Relaxed point defects in Co28Al (I-43m)

Each is one defect in a periodic cell, named by the atoms that it adds and removes. Nearby atoms may have rearranged, and its site needn't be the most stable one. Unless it was free, the lattice is the bulk crystal's, which may come from another functional.

As in place of one Co atom (Al2AsCo55, net moment 98.7 μB), relaxed in r2SCAN:
58
Lattice="0 0 -8.5906 0 8.5906 0 8.5906 8.5906 -8.5906" pbc="T T T"
Al 8.559 8.559 -17.116
Co 7.802 11.015 -16.39
Co 7.378 13.231 -15.959
Co 7.804 9.368 -14.747
Co 8.235 11.669 -14.093
Co 5.079 6.725 -13.664
Co 6.725 13.67 -13.664
Co 7.374 7.374 -13.245
Co 7.317 9.798 -12.554
Co 3.517 6.728 -12.099
Co 5.07 10.466 -12.108
Co 6.728 12.108 -12.099
Co 5.498 8.244 -11.676
Co 3.137 8.955 -11.669
Co 8.244 14.088 -11.676
Co 2.757 2.757 -11.331
Co 5.9 5.9 -11.288
Co 7.786 7.786 -11.011
Co 3.521 5.088 -10.455
Co 5.088 12.112 -10.455
Co 1.592 6.967 -10.168
Co 6.967 10.182 -10.168
Co 1.226 4.654 -9.797
Co 3.936 7.388 -9.796
Co 4.654 9.817 -9.797
Co 7.388 12.527 -9.796
Co 0.783 2.433 -9.361
Co 6.154 7.806 -9.36
Co 2.433 9.373 -9.361
Co 7.806 14.744 -9.36
Co 3.096 3.096 -8.953
Co 5.51 5.51 -8.941
Co 3.09 5.517 -8.236
Co 5.517 11.681 -8.236
Co 0.782 6.153 -7.802
Co 2.425 7.802 -7.8
Co 6.153 9.372 -7.802
Co 1.211 3.932 -7.395
Co 4.641 7.378 -7.369
Co 3.932 9.801 -7.395
Co 1.58 1.58 -7.006
Co 6.991 6.991 -6.991
Co 3.514 3.514 -6.739
Co 5.079 5.079 -6.722
Co 0.777 7.804 -6.157
Co 2.711 5.884 -5.886
Co 5.884 11.302 -5.886
Co 0.354 5.495 -5.506
Co 3.078 8.235 -5.502
Co 5.495 8.944 -5.506
Co 1.868 3.518 -5.097
Co 3.518 10.459 -5.097
Co 1.219 1.219 -4.704
Al 4.298 4.298 -4.298
Co 1.207 7.317 -3.963
Co 1.876 5.07 -3.518
Co 0.364 3.137 -3.078
As 0.794 0.794 -2.474

As in place of one Al atom (AlAsCo56, net moment 102.3 μB), relaxed in r2SCAN:
58
Lattice="0 0 -8.5906 0 8.5906 0 8.5906 8.5906 -8.5906" pbc="T T T"
Co 7.81 11.027 -16.395
Co 7.38 13.234 -15.964
Co 6.978 15.567 -15.564
Co 7.811 9.378 -14.745
Co 5.887 11.301 -14.472
Co 5.515 8.945 -14.098
Co 8.243 11.675 -14.098
Co 5.081 6.727 -13.665
Co 6.729 13.67 -13.665
Co 7.381 15.969 -13.231
Al 4.3 12.889 -12.884
Co 7.38 9.808 -12.538
Co 3.518 6.727 -12.103
Co 5.081 10.459 -12.103
Co 6.729 12.107 -12.103
Co 5.514 8.241 -11.67
Co 3.086 8.945 -11.67
Co 8.243 14.102 -11.67
Co 2.712 11.3 -11.297
Co 5.887 14.476 -11.297
Co 7.81 16.399 -11.024
Co 3.518 5.079 -10.455
Co 5.081 12.107 -10.455
Co 1.62 6.976 -10.206
Co 6.978 10.209 -10.206
Co 1.22 4.643 -9.804
Co 3.953 7.379 -9.803
Co 4.645 9.809 -9.804
Co 7.381 12.541 -9.803
Co 0.788 2.436 -9.373
Co 6.16 7.809 -9.374
Co 2.438 9.377 -9.373
Co 7.81 14.749 -9.374
Co 3.086 11.674 -8.941
Co 5.514 14.102 -8.941
As 0.004 8.593 -8.589
Co 3.086 5.512 -8.237
Co 5.514 11.675 -8.237
Co 0.788 6.158 -7.805
Co 2.438 7.809 -7.805
Co 6.16 9.377 -7.805
Co 1.219 3.952 -7.375
Co 4.645 7.378 -7.373
Co 3.954 9.807 -7.375
Co 1.621 10.21 -6.972
Co 3.518 12.107 -6.723
Co 5.081 13.669 -6.723
Co 0.789 7.809 -6.155
Co 2.712 5.885 -5.882
Co 0.356 5.513 -5.508
Co 3.086 8.241 -5.508
Co 1.87 3.516 -5.075
Co 3.518 10.459 -5.076
Co 1.219 9.808 -4.639
Co 1.22 7.378 -3.948
Co 1.87 5.079 -3.513
Co 0.356 3.083 -3.079
Co 0.788 9.377 -2.433
